Relaxed crystal structures

Y3O4I (Cmcm), relaxed in r2SCAN:
{"group": "Cmcm", "cell": {"a": 4.124, "b": 11.898, "c": 11.641}, "sites": [["Y", "4c", 0, 0.3888, 0.25], ["Y", "8f", 0, 0.3059, 0.6052], ["O", "4c", 0, 0.5739, 0.25], ["O", "4c", 0, 0.8173, 0.25], ["O", "8f", 0, 0.2734, 0.091], ["I", "4a", 0, 0, 0]]}

SrCa3O4 (I4/mmm), relaxed in r2SCAN:
{"group": "I4/mmm", "cell": {"a": 4.905, "c": 9.764}, "sites": [["Sr", "2a", 0, 0, 0], ["Ca", "2b", 0, 0, 0.5], ["Ca", "4d", 0, 0.5, 0.25], ["O", "4c", 0, 0.5, 0], ["O", "4e", 0, 0, 0.259]]}
